Relaxed structures from a DFT study of interstitial C at the C core of the basal 30° Shockley partial in SiC (P63mc)

They can include metastable forms and reference structures, such as a clean host or a free molecule. Learned potentials proposed many of the starting structures, and made any amorphous part.

The defect in the dipole's cell (C449Si448, charge +2), relaxed in r2SCAN:
897
Lattice="19.1785 -20.1684 -0.681 18.2296 20.1684 0.7312 0 0 12.3107" pbc="T T T"
C 15.426 -0.34 0.05
Si 20.827 -2.2 0.13
C 17.268 -17.958 0.195
Si 20.825 -17.329 0.198
C 20.902 -5.354 0.241
Si 19.116 -4.733 0.23
C 19.059 -2.836 0.157
C 24.434 -2.798 0.181
Si 15.517 -2.231 0.188
Si 26.211 -2.135 0.194
C 15.55 -15.436 0.288
C 20.881 -15.44 0.25
Si 19.107 -14.809 0.262
C 19.138 -12.914 0.293
C 24.497 -12.921 0.311
Si 15.584 -12.294 0.329
Si 20.921 -12.288 0.292
C 15.594 -10.408 0.33
C 20.932 -10.397 0.303
Si 17.372 -9.779 0.305
Si 22.713 -9.759 0.321
C 17.368 -7.884 0.287
C 22.708 -7.859 0.315
Si 15.591 -7.274 0.304
Si 20.923 -7.245 0.283
C 15.575 -5.386 0.276
Si 13.8 -4.779 0.323
Si 24.477 -4.694 0.275
C 13.769 -2.885 0.28
C 13.804 -12.905 0.369
Si 26.284 -12.298 0.353
C 10.256 -10.392 0.438
C 26.286 -10.398 0.378
Si 12.036 -9.784 0.385
Si 28.069 -9.761 0.443
C 12.034 -7.899 0.37
Si 10.254 -7.294 0.436
Si 26.286 -7.207 0.388
C 10.253 -5.416 0.45
C 26.283 -5.297 0.355
Si 10.255 -2.327 0.382
C 28.067 -7.853 0.472
Si 8.482 -4.785 0.522
Si 29.897 -4.697 0.541
C 31.675 -5.351 0.595
C 8.494 -2.902 0.57
C 29.942 -2.801 0.603
Si 8.654 0.255 0.632
C 3.222 -2.843 0.681
Si 4.993 -2.218 0.674
Si 31.755 -2.192 0.691
C 5.059 -0.323 0.771
C 31.881 -0.298 0.839
Si 3.312 0.317 0.791
Si 35.42 0.32 0.844
Si 30.143 0.344 0.911
C 3.417 2.207 0.877
Si 7.035 2.8 0.936
C 8.841 2.123 0.98
C 30.201 2.242 1.026
Si 33.737 2.844 0.964
C 7.083 4.693 0.99
Si 5.293 5.347 0.962
Si 28.479 2.971 1.142
Si 10.693 5.314 1.101
Si 32.015 5.372 1.072
C 10.687 7.22 1.11
C 12.498 4.699 1.213
C 28.488 4.828 1.164
Si 26.708 5.42 1.241
C 26.706 7.299 1.234
Si 12.47 7.861 1.186
Si 28.486 7.901 1.178
C 12.464 9.755 1.204
Si 24.925 10.4 1.237
C 24.931 12.286 1.241
Si 12.474 12.924 1.243
C 24.996 2.254 1.313
Si 12.546 2.818 1.276
C 17.861 4.724 1.343
C 23.179 4.754 1.318
Si 16.077 5.352 1.305
Si 21.402 5.373 1.335
C 16.049 7.245 1.267
C 21.381 7.265 1.304
Si 17.827 7.877 1.293
Si 23.152 7.897 1.284
C 17.817 9.764 1.288
C 23.149 9.779 1.27
Si 14.249 10.391 1.253
Si 19.596 10.399 1.292
C 14.255 12.29 1.278
C 19.605 12.293 1.305
Si 17.828 12.915 1.31
Si 23.158 12.909 1.282
C 17.856 14.805 1.345
C 23.178 14.795 1.319
Si 16.082 15.438 1.341
Si 21.41 15.432 1.349
Si 25.075 0.354 1.434
C 14.351 2.192 1.383
C 19.703 2.215 1.418
Si 17.919 2.838 1.411
Si 23.222 2.866 1.367
C 16.135 17.333 1.405
Si 17.923 17.964 1.426
C 23.342 -0.296 1.521
Si 14.511 0.304 1.548
Si 19.812 0.321 1.527
C 18.005 19.859 1.507
C 12.76 -0.374 1.562
C 18.06 -0.323 1.564
C 19.93 -17.959 1.725
Si 18.163 -17.33 1.743
C 16.401 -2.849 1.734
C 21.733 -2.822 1.692
Si 18.161 -2.212 1.683
Si 23.506 -2.18 1.686
C 18.213 -15.44 1.796
Si 16.443 -14.808 1.827
Si 21.783 -14.81 1.797
C 21.815 -12.913 1.828
Si 18.25 -12.292 1.837
Si 23.6 -12.287 1.847
C 18.261 -10.404 1.842
Si 20.04 -9.769 1.839
C 20.033 -7.872 1.824
Si 18.253 -7.258 1.818
C 18.232 -5.367 1.781
C 23.585 -5.332 1.817
Si 16.453 -4.747 1.796
Si 21.788 -4.718 1.773
C 27.208 -2.719 1.813
Si 12.862 -2.256 1.797
C 16.47 -12.914 1.858
Si 12.923 -12.279 1.919
C 12.928 -10.398 1.914
C 23.608 -10.392 1.866
Si 14.704 -9.778 1.872
Si 25.391 -9.753 1.908
C 14.698 -7.885 1.852
C 25.389 -7.844 1.916
Si 12.919 -7.276 1.892
Si 23.6 -7.227 1.858
C 12.904 -5.384 1.879
Si 27.193 -4.652 1.901
Si 9.364 -9.774 1.986
C 9.365 -7.891 1.982
Si 7.592 -7.27 2.041
Si 28.967 -7.221 2.029
C 28.977 -5.317 2.048
Si 11.129 -4.76 1.964
C 11.098 -2.831 1.977
C 7.606 -5.386 2.073
Si 5.84 -4.746 2.123
Si 7.659 -2.242 2.143
Si 29.054 -2.158 2.143
Si 32.583 -4.722 2.159
C 5.883 -2.851 2.186
C 32.634 -2.826 2.229
Si 2.353 -2.207 2.232
C 7.792 -0.35 2.219
Si 34.433 -2.201 2.27
C 2.431 -0.311 2.316
Si 0.67 0.319 2.329
Si 6.008 0.3 2.29
Si 27.636 0.55 2.346
C 34.522 -0.307 2.371
Si 32.762 0.328 2.405
C 6.112 2.187 2.442
Si 4.33 2.83 2.429
C 29.274 -0.293 2.455
C 32.844 2.219 2.498
C 4.386 4.72 2.485
Si 7.989 5.325 2.549
Si 9.774 2.754 2.578
Si 31.091 2.86 2.567
C 9.786 4.661 2.604
C 31.123 4.75 2.617
C 8.003 7.231 2.578
Si 9.786 7.861 2.64
C 27.618 2.369 2.704
Si 29.368 5.417 2.696
C 13.371 7.236 2.74
C 29.375 7.296 2.708
C 9.785 9.761 2.67
Si 11.569 10.396 2.736
C 11.629 2.168 2.78
Si 25.851 2.919 2.823
C 15.183 4.714 2.844
C 25.825 4.793 2.797
Si 13.392 5.343 2.764
Si 24.053 5.398 2.841
C 18.717 7.254 2.84
C 24.041 7.284 2.82
Si 15.153 7.869 2.795
Si 20.492 7.885 2.841
Si 25.816 7.904 2.78
C 15.143 9.758 2.798
C 20.485 9.771 2.83
C 25.815 9.782 2.767
Si 16.925 10.395 2.824
Si 22.261 10.404 2.814
C 11.57 12.301 2.767
C 16.933 12.29 2.843
C 22.27 12.294 2.823
Si 15.153 12.915 2.829
Si 20.496 12.916 2.847
C 22.353 2.231 2.925
Si 15.238 2.83 2.921
Si 20.576 2.849 2.944
C 20.523 4.736 2.885
Si 18.743 5.361 2.877
C 15.18 14.807 2.863
C 20.521 14.804 2.882
Si 18.751 15.436 2.895
C 26.054 -0.246 2.987
Si 11.868 0.296 2.99
Si 22.448 0.336 3.041
C 17.03 2.205 2.959
C 18.802 17.331 2.956
C 15.398 -0.332 3.119
C 20.699 -0.312 3.086
Si 17.152 0.311 3.077
C 19.054 -2.836 3.236
Si 20.822 -2.2 3.21
C 17.269 -17.958 3.272
Si 20.832 -17.332 3.275
C 20.885 -15.442 3.327
Si 19.109 -14.81 3.339
C 20.9 -5.354 3.32
Si 19.113 -4.733 3.307
C 13.751 -2.872 3.343
C 24.45 -2.786 3.258
Si 15.502 -2.224 3.257
Si 26.239 -2.116 3.278
C 15.551 -15.435 3.365
C 13.806 -12.904 3.446
C 19.14 -12.915 3.37
C 24.493 -12.916 3.388
Si 15.584 -12.292 3.405
Si 20.922 -12.289 3.369
Si 26.28 -12.294 3.429
C 15.593 -10.404 3.405
C 20.932 -10.398 3.38
Si 17.371 -9.777 3.381
Si 22.713 -9.76 3.399
C 12.034 -7.887 3.444
C 17.365 -7.882 3.363
C 22.707 -7.86 3.393
Si 15.588 -7.269 3.379
Si 20.922 -7.245 3.361
C 15.569 -5.381 3.351
C 26.285 -5.297 3.431
Si 13.795 -4.765 3.391
Si 24.483 -4.688 3.352
C 10.257 -10.386 3.514
C 26.285 -10.396 3.455
Si 12.036 -9.776 3.459
Si 28.069 -9.762 3.521
C 28.068 -7.853 3.549
Si 10.257 -7.279 3.503
Si 26.286 -7.207 3.465
C 10.259 -5.391 3.518
Si 8.492 -4.762 3.603
Si 29.895 -4.699 3.624
Si 10.263 -2.235 3.59
C 31.674 -5.351 3.673
C 8.512 -2.865 3.67
C 29.938 -2.803 3.693
Si 5.015 -2.215 3.744
C 3.236 -2.838 3.755
Si 31.75 -2.187 3.775
C 5.122 -0.32 3.831
C 10.323 -0.343 3.798
Si 8.624 0.31 3.807
C 31.86 -0.294 3.935
Si 3.345 0.316 3.858
Si 35.422 0.32 3.921
Si 30.102 0.352 4.006
C 3.43 2.204 3.953
Si 7.015 2.828 4.008
Si 33.737 2.844 4.041
Si 5.285 5.356 4.038
C 8.794 2.179 4.053
C 30.203 2.24 4.11
C 7.069 4.712 4.066
Si 32.016 5.372 4.149
Si 28.473 2.927 4.229
C 28.484 4.804 4.246
Si 10.682 5.319 4.174
C 10.682 7.221 4.187
Si 12.513 2.829 4.327
C 12.486 4.702 4.286
Si 26.711 5.415 4.318
C 16.046 7.241 4.347
C 26.708 7.297 4.312
Si 12.468 7.856 4.267
Si 28.486 7.905 4.255
C 12.463 9.752 4.284
C 23.15 9.78 4.347
Si 14.248 10.39 4.331
Si 24.926 10.403 4.312
C 24.932 12.29 4.315
Si 12.473 12.924 4.322
C 24.996 2.263 4.387
Si 23.223 2.867 4.442
C 17.857 4.722 4.423
C 23.179 4.755 4.395
Si 16.071 5.347 4.385
Si 21.403 5.374 4.412
C 21.382 7.266 4.382
Si 17.826 7.875 4.372
Si 23.153 7.898 4.361
C 17.816 9.763 4.365
Si 19.596 10.399 4.37
C 14.254 12.289 4.357
C 19.604 12.293 4.383
Si 17.828 12.915 4.388
Si 23.16 12.913 4.358
C 17.856 14.804 4.423
C 23.183 14.801 4.393
Si 16.083 15.438 4.419
Si 21.414 15.435 4.425
Si 25.114 0.371 4.494
C 14.326 2.197 4.462
C 19.697 2.214 4.497
Si 17.912 2.836 4.489
C 16.136 17.333 4.482
Si 17.924 17.964 4.503
C 12.81 -0.372 4.622
C 18.038 -0.325 4.643
C 23.363 -0.288 4.581
Si 14.502 0.311 4.637
Si 19.8 0.32 4.606
C 18.006 19.859 4.584
C 19.933 -17.96 4.801
Si 18.164 -17.331 4.819
Si 21.79 -4.717 4.849
C 16.387 -2.849 4.809
C 21.737 -2.82 4.766
Si 18.153 -2.215 4.76
Si 23.511 -2.173 4.758
C 18.214 -15.441 4.873
Si 16.443 -14.808 4.904
Si 21.783 -14.809 4.876
C 16.47 -12.914 4.935
C 21.814 -12.913 4.906
Si 18.25 -12.293 4.914
Si 23.599 -12.286 4.927
C 18.26 -10.403 4.919
C 23.608 -10.392 4.944
Si 14.706 -9.78 4.948
Si 20.039 -9.769 4.916
C 14.703 -7.889 4.929
C 20.032 -7.872 4.902
Si 18.251 -7.258 4.895
Si 23.6 -7.228 4.934
C 18.227 -5.367 4.858
C 23.586 -5.333 4.891
Si 16.448 -4.748 4.871
C 27.2 -2.73 4.894
Si 12.872 -2.247 4.873
Si 12.923 -12.278 4.994
C 12.928 -10.396 4.99
Si 25.392 -9.753 4.987
C 25.389 -7.843 4.994
Si 12.927 -7.285 4.97
C 12.919 -5.397 4.955
Si 11.148 -4.805 5.043
Si 27.191 -4.655 4.979
Si 9.366 -9.771 5.06
C 9.368 -7.884 5.053
Si 7.592 -7.271 5.113
Si 28.966 -7.222 5.107
C 7.605 -5.384 5.144
C 28.975 -5.321 5.127
C 11.14 -2.917 5.079
Si 5.838 -4.745 5.202
Si 32.584 -4.724 5.236
Si 7.645 -2.231 5.231
Si 29.025 -2.147 5.222
C 5.88 -2.849 5.269
C 32.639 -2.829 5.304
Si 2.359 -2.206 5.306
Si 34.435 -2.202 5.346
Si 11.293 0.327 5.323
C 2.445 -0.311 5.383
C 7.768 -0.334 5.364
C 34.528 -0.307 5.445
Si 0.676 0.318 5.401
Si 5.996 0.309 5.398
C 29.162 -0.262 5.516
Si 32.774 0.33 5.473
C 6.112 2.194 5.526
Si 4.329 2.834 5.511
C 32.847 2.22 5.575
Si 9.716 2.806 5.641
Si 31.095 2.862 5.641
C 4.385 4.723 5.564
Si 7.974 5.34 5.627
C 9.761 4.686 5.684
C 31.125 4.751 5.693
C 7.996 7.238 5.656
Si 9.784 7.857 5.72
C 9.785 9.758 5.75
C 11.506 2.139 5.772
C 27.589 2.373 5.778
Si 13.378 5.314 5.847
Si 29.37 5.419 5.765
C 13.365 7.216 5.822
C 29.376 7.298 5.781
C 25.817 9.784 5.842
Si 11.568 10.395 5.814
C 11.57 12.299 5.845
Si 25.836 2.929 5.897
C 15.175 4.7 5.927
C 25.82 4.8 5.876
Si 24.05 5.402 5.919
C 18.719 7.253 5.917
C 24.041 7.287 5.897
Si 15.148 7.861 5.874
Si 20.493 7.885 5.918
Si 25.817 7.905 5.856
C 15.14 9.753 5.876
C 20.486 9.771 5.907
Si 16.923 10.392 5.902
Si 22.262 10.404 5.891
C 16.932 12.288 5.92
C 22.271 12.296 5.898
Si 15.153 12.914 5.906
Si 20.496 12.917 5.923
C 15.181 14.805 5.941
C 25.948 -0.284 6.043
C 17.018 2.198 6.039
C 22.356 2.23 6.001
Si 15.221 2.817 5.995
Si 20.577 2.848 6.02
C 20.524 4.735 5.961
Si 18.745 5.36 5.953
C 20.523 14.805 5.958
Si 18.752 15.437 5.972
C 18.805 17.332 6.031
Si 22.46 0.336 6.107
Si 27.591 0.554 6.14
C 15.377 -0.35 6.21
C 20.707 -0.313 6.156
Si 17.149 0.308 6.166
C 17.269 -17.958 6.349
C 19.056 -2.838 6.309
C 24.434 -2.799 6.336
Si 15.508 -2.239 6.345
Si 20.825 -2.201 6.283
Si 26.212 -2.136 6.349
Si 20.83 -17.331 6.353
C 15.55 -15.436 6.442
C 20.884 -15.441 6.406
Si 19.109 -14.81 6.416
C 19.139 -12.914 6.447
Si 20.922 -12.288 6.447
C 17.366 -7.883 6.441
Si 20.923 -7.245 6.438
C 15.569 -5.382 6.431
C 20.901 -5.354 6.396
Si 19.114 -4.734 6.383
Si 24.477 -4.694 6.43
C 13.743 -2.863 6.441
C 13.804 -12.905 6.523
C 24.495 -12.919 6.467
Si 15.584 -12.293 6.482
Si 26.28 -12.295 6.511
C 15.593 -10.406 6.482
C 20.932 -10.397 6.457
C 26.285 -10.397 6.535
Si 12.037 -9.781 6.537
Si 17.371 -9.778 6.459
Si 22.713 -9.759 6.477
C 12.036 -7.892 6.521
C 22.708 -7.859 6.47
Si 15.589 -7.274 6.458
Si 26.286 -7.207 6.544
C 26.283 -5.297 6.511
Si 13.796 -4.785 6.473
C 10.257 -10.389 6.589
Si 28.068 -9.763 6.599
C 28.067 -7.853 6.628
Si 10.256 -7.294 6.584
C 10.257 -5.406 6.602
Si 8.479 -4.795 6.684
Si 29.897 -4.698 6.697
Si 10.265 -2.447 6.652
C 31.675 -5.351 6.75
C 8.494 -2.89 6.751
C 3.231 -2.84 6.833
C 29.942 -2.801 6.758
Si 5.006 -2.215 6.826
Si 31.755 -2.192 6.846
C 10.384 -0.473 6.827
C 5.098 -0.319 6.917
Si 3.331 0.317 6.938
C 31.88 -0.297 6.994
Si 8.598 0.297 6.95
Si 35.42 0.32 6.997
C 3.426 2.205 7.032
Si 30.143 0.344 7.066
C 8.828 2.148 7.15
Si 7.016 2.815 7.099
Si 33.737 2.843 7.118
C 7.077 4.7 7.149
Si 5.287 5.351 7.12
C 30.201 2.242 7.181
Si 32.015 5.372 7.226
Si 28.479 2.971 7.297
C 28.488 4.828 7.319
Si 10.678 5.297 7.257
C 10.684 7.207 7.267
Si 12.466 7.852 7.342
Si 28.486 7.902 7.331
Si 12.469 2.696 7.415
C 12.464 4.616 7.358
Si 26.708 5.42 7.395
C 16.048 7.237 7.422
C 26.707 7.3 7.389
Si 17.826 7.874 7.449
Si 23.153 7.898 7.438
C 12.462 9.749 7.36
C 17.816 9.762 7.443
C 23.15 9.78 7.424
Si 14.246 10.388 7.408
Si 19.595 10.399 7.447
Si 24.926 10.401 7.389
C 14.253 12.287 7.434
C 24.933 12.288 7.389
Si 12.473 12.924 7.399
Si 23.159 12.911 7.434
C 11.537 -0.353 7.47
C 14.299 2.143 7.54
C 24.996 2.254 7.467
Si 23.223 2.866 7.521
C 17.859 4.72 7.497
C 23.18 4.754 7.472
Si 16.073 5.344 7.459
Si 21.404 5.374 7.489
C 21.382 7.265 7.459
C 19.604 12.293 7.459
Si 17.827 12.914 7.465
C 17.855 14.804 7.499
C 23.181 14.799 7.469
Si 16.082 15.438 7.496
Si 21.412 15.434 7.503
Si 25.075 0.354 7.588
C 19.698 2.213 7.571
Si 17.914 2.835 7.564
C 16.136 17.333 7.559
Si 17.924 17.964 7.579
C 18.054 -0.329 7.713
C 23.343 -0.297 7.675
Si 14.526 0.288 7.728
Si 19.81 0.319 7.678
C 18.005 19.859 7.657
C 21.734 -2.823 7.845
Si 18.163 -2.218 7.835
Si 23.506 -2.181 7.84
C 19.93 -17.959 7.878
Si 18.163 -17.329 7.897
C 18.232 -5.371 7.936
Si 21.788 -4.719 7.928
C 16.401 -2.858 7.886
C 18.213 -15.44 7.95
Si 16.443 -14.808 7.981
Si 21.782 -14.809 7.954
C 16.47 -12.915 8.012
C 21.814 -12.913 7.984
Si 18.25 -12.293 7.991
Si 23.599 -12.287 8.005
C 18.261 -10.405 7.996
C 23.608 -10.392 8.022
Si 14.707 -9.785 8.026
Si 20.04 -9.77 7.993
C 14.704 -7.894 8.008
C 20.034 -7.874 7.979
Si 18.255 -7.261 7.973
Si 23.6 -7.228 8.014
C 12.916 -5.405 8.042
C 23.585 -5.333 7.972
Si 16.455 -4.756 7.952
C 27.209 -2.72 7.968
Si 12.878 -2.458 8.035
C 12.724 -0.488 7.987
Si 12.923 -12.281 8.073
C 12.928 -10.401 8.067
Si 9.363 -9.779 8.138
Si 25.391 -9.753 8.065
C 9.364 -7.898 8.13
C 25.388 -7.844 8.072
Si 12.926 -7.297 8.05
Si 27.194 -4.652 8.056
Si 7.589 -7.281 8.193
Si 28.966 -7.221 8.184
C 7.6 -5.397 8.225
C 28.977 -5.317 8.204
Si 11.127 -4.842 8.154
C 11.107 -2.947 8.203
Si 5.833 -4.751 8.281
Si 32.583 -4.722 8.314
C 5.872 -2.855 8.347
Si 7.641 -2.256 8.332
Si 29.054 -2.159 8.298
C 32.635 -2.826 8.384
Si 2.349 -2.207 8.383
Si 34.433 -2.202 8.425
C 7.755 -0.357 8.451
C 2.427 -0.311 8.457
C 34.522 -0.307 8.524
Si 0.667 0.32 8.476
Si 5.976 0.303 8.479
Si 27.636 0.55 8.501
C 29.274 -0.293 8.61
Si 32.762 0.328 8.559
C 6.108 2.187 8.609
Si 4.325 2.832 8.592
C 4.385 4.721 8.644
C 32.844 2.219 8.652
Si 31.091 2.86 8.722
Si 7.986 5.323 8.711
C 8.002 7.227 8.734
Si 9.751 2.747 8.773
C 9.781 4.649 8.771
C 31.123 4.75 8.771
Si 9.787 7.855 8.797
C 9.785 9.756 8.826
C 27.618 2.369 8.86
Si 13.38 5.303 8.908
Si 29.368 5.417 8.851
C 13.365 7.208 8.887
C 29.375 7.296 8.862
Si 15.148 7.858 8.947
Si 25.816 7.903 8.934
C 25.814 9.78 8.92
Si 11.568 10.394 8.89
C 11.57 12.299 8.922
C 11.585 2.093 9.008
Si 25.851 2.918 8.978
C 15.177 4.695 8.99
C 20.524 4.735 9.038
C 25.825 4.793 8.952
Si 18.745 5.36 9.029
Si 24.053 5.398 8.996
C 18.719 7.252 8.994
C 24.041 7.284 8.975
Si 20.493 7.885 8.995
C 15.14 9.751 8.952
C 20.485 9.771 8.984
Si 16.923 10.391 8.979
Si 22.262 10.403 8.968
C 16.932 12.288 8.998
C 22.27 12.294 8.975
Si 15.153 12.914 8.983
Si 20.495 12.915 9
C 15.18 14.806 9.018
C 20.521 14.803 9.034
Si 18.75 15.436 9.049
C 26.054 -0.246 9.142
C 17.024 2.196 9.108
C 22.353 2.23 9.078
Si 15.227 2.814 9.078
Si 20.577 2.848 9.096
C 18.8 17.331 9.107
C 20.701 -0.313 9.236
Si 17.164 0.304 9.23
Si 22.45 0.336 9.194
C 15.405 -0.354 9.267
C 17.268 -17.957 9.426
Si 20.825 -17.329 9.431
C 19.057 -2.839 9.388
C 24.45 -2.786 9.413
Si 15.526 -2.247 9.421
Si 20.824 -2.201 9.362
Si 26.239 -2.116 9.433
C 15.551 -15.435 9.52
C 20.882 -15.44 9.484
Si 19.107 -14.809 9.494
C 19.138 -12.914 9.525
C 24.495 -12.918 9.545
Si 20.921 -12.288 9.525
C 20.932 -10.398 9.535
Si 17.374 -9.781 9.537
C 17.371 -7.888 9.518
C 22.708 -7.861 9.548
Si 15.596 -7.284 9.538
Si 20.923 -7.246 9.516
C 15.583 -5.397 9.51
C 20.901 -5.355 9.474
Si 19.115 -4.735 9.462
Si 24.483 -4.688 9.508
C 13.787 -2.923 9.543
C 13.805 -12.906 9.601
Si 15.585 -12.295 9.56
Si 26.283 -12.299 9.588
C 15.595 -10.41 9.56
C 26.286 -10.399 9.612
Si 12.038 -9.788 9.615
Si 22.713 -9.761 9.555
C 12.036 -7.903 9.6
Si 26.286 -7.207 9.62
C 26.285 -5.297 9.587
Si 13.81 -4.819 9.573
Si 11.7 0.3 9.633
C 10.255 -10.39 9.669
Si 28.069 -9.763 9.676
C 28.067 -7.854 9.704
Si 10.251 -7.314 9.666
C 10.246 -5.444 9.688
C 31.674 -5.351 9.828
Si 8.475 -4.804 9.769
Si 29.896 -4.699 9.779
C 8.477 -2.921 9.839
C 29.938 -2.803 9.848
Si 10.229 -2.353 9.817
C 3.219 -2.843 9.908
Si 4.989 -2.219 9.903
Si 31.75 -2.187 9.93
C 5.061 -0.323 9.983
Si 3.31 0.317 10.009
C 31.861 -0.294 10.09
Si 8.556 0.271 10.06
Si 35.422 0.321 10.074
C 3.418 2.207 10.11
Si 30.103 0.352 10.161
C 8.799 2.142 10.242
Si 7.015 2.816 10.184
Si 33.737 2.844 10.195
C 7.074 4.702 10.228
Si 5.287 5.352 10.198
C 30.204 2.24 10.265
Si 10.689 5.306 10.337
Si 32.016 5.371 10.304
C 10.685 7.212 10.344
C 10.182 -0.52 10.386
Si 28.473 2.927 10.384
C 12.493 4.683 10.448
C 28.484 4.803 10.401
Si 12.469 7.851 10.416
Si 28.485 7.902 10.41
C 12.464 9.749 10.435
C 24.996 2.263 10.542
Si 12.546 2.809 10.538
C 23.179 4.755 10.55
Si 16.073 5.345 10.534
Si 26.71 5.414 10.474
C 16.047 7.238 10.497
C 21.381 7.265 10.536
C 26.707 7.296 10.467
Si 17.826 7.874 10.525
Si 23.152 7.897 10.516
C 17.816 9.762 10.52
C 23.149 9.779 10.502
Si 14.248 10.388 10.485
Si 19.596 10.398 10.525
Si 24.925 10.398 10.468
C 14.254 12.288 10.511
C 19.605 12.292 10.537
C 24.931 12.284 10.469
Si 12.473 12.924 10.476
Si 17.828 12.914 10.543
Si 23.158 12.908 10.512
C 23.176 14.794 10.546
Si 25.114 0.371 10.649
C 14.353 2.182 10.622
C 19.701 2.214 10.648
Si 17.916 2.835 10.64
Si 23.223 2.867 10.596
C 17.859 4.721 10.572
Si 21.403 5.374 10.566
C 17.856 14.804 10.577
Si 16.083 15.437 10.573
Si 21.408 15.431 10.58
C 16.136 17.333 10.636
C 23.362 -0.288 10.736
Si 17.923 17.964 10.657
C 18.005 19.859 10.735
C 18.052 -0.326 10.792
Si 14.553 0.294 10.799
Si 19.808 0.319 10.757
C 21.737 -2.82 10.921
Si 18.164 -2.216 10.916
Si 23.511 -2.173 10.913
C 12.863 -0.394 10.898
C 19.928 -17.959 10.957
Si 18.161 -17.33 10.975
C 18.212 -15.44 11.029
Si 21.78 -14.807 11.032
C 18.234 -5.37 11.015
C 23.586 -5.333 11.046
Si 16.456 -4.754 11.033
Si 21.79 -4.717 11.005
C 16.405 -2.855 10.967
C 27.199 -2.729 11.05
Si 16.442 -14.808 11.06
C 16.469 -12.914 11.091
C 21.814 -12.911 11.062
Si 18.25 -12.293 11.07
Si 23.6 -12.288 11.083
C 12.929 -10.401 11.147
C 18.261 -10.405 11.075
C 23.609 -10.393 11.1
Si 14.71 -9.789 11.105
Si 20.04 -9.77 11.072
Si 25.392 -9.754 11.142
C 14.711 -7.903 11.086
C 20.034 -7.874 11.058
C 25.389 -7.844 11.149
Si 12.934 -7.311 11.13
Si 18.255 -7.261 11.052
Si 23.6 -7.228 11.09
C 12.933 -5.44 11.12
Si 27.191 -4.655 11.134
Si 12.884 -2.297 11.064
Si 12.923 -12.281 11.151
Si 9.363 -9.78 11.221
C 9.363 -7.899 11.217
Si 11.16 -4.861 11.206
C 11.178 -3.024 11.224
Si 7.587 -7.282 11.275
Si 28.966 -7.223 11.262
C 7.592 -5.405 11.306
C 28.975 -5.321 11.282
Si 5.827 -4.757 11.359
Si 32.585 -4.723 11.391
C 5.845 -2.867 11.422
Si 7.597 -2.251 11.396
Si 29.025 -2.147 11.377
C 32.64 -2.829 11.459
Si 2.349 -2.207 11.464
Si 34.436 -2.202 11.502
C 7.601 -0.356 11.504
C 2.428 -0.311 11.541
C 34.53 -0.307 11.6
Si 0.666 0.319 11.558
Si 5.911 0.309 11.553
Si 32.775 0.33 11.629
C 29.162 -0.262 11.671
C 6.091 2.194 11.685
C 32.848 2.22 11.73
Si 4.319 2.839 11.67
C 4.381 4.725 11.721
Si 9.786 2.752 11.83
Si 31.095 2.862 11.797
C 9.791 4.657 11.844
C 31.125 4.751 11.849
Si 7.993 5.321 11.786
C 8.004 7.228 11.812
C 27.589 2.373 11.933
Si 29.37 5.419 11.92
C 29.375 7.297 11.937
Si 9.788 7.858 11.874
C 9.785 9.758 11.903
C 25.819 4.799 12.032
Si 13.396 5.338 11.999
C 13.371 7.231 11.97
Si 15.153 7.867 12.026
Si 25.815 7.902 12.012
C 15.143 9.756 12.03
C 25.813 9.78 11.999
Si 11.569 10.394 11.967
Si 22.262 10.403 12.047
C 11.57 12.299 11.999
C 10.244 -0.523 12.102
C 11.637 2.146 12.051
Si 25.836 2.929 12.053
C 15.187 4.711 12.075
C 20.524 4.735 12.116
Si 18.744 5.36 12.107
Si 24.049 5.401 12.074
C 18.717 7.253 12.071
C 24.039 7.285 12.053
Si 20.492 7.885 12.073
C 20.485 9.771 12.062
Si 16.926 10.394 12.057
C 16.933 12.289 12.076
C 22.27 12.294 12.054
Si 15.154 12.915 12.061
Si 20.496 12.915 12.079
C 15.182 14.806 12.096
C 20.521 14.803 12.114
Si 18.75 15.436 12.127
C 25.947 -0.283 12.198
C 17.039 2.203 12.191
C 22.357 2.231 12.156
Si 15.249 2.828 12.156
Si 20.578 2.848 12.174
C 18.799 17.331 12.187
C 20.708 -0.311 12.313
Si 11.881 0.262 12.332
Si 17.17 0.31 12.32
Si 22.461 0.337 12.263
Si 27.59 0.554 12.295
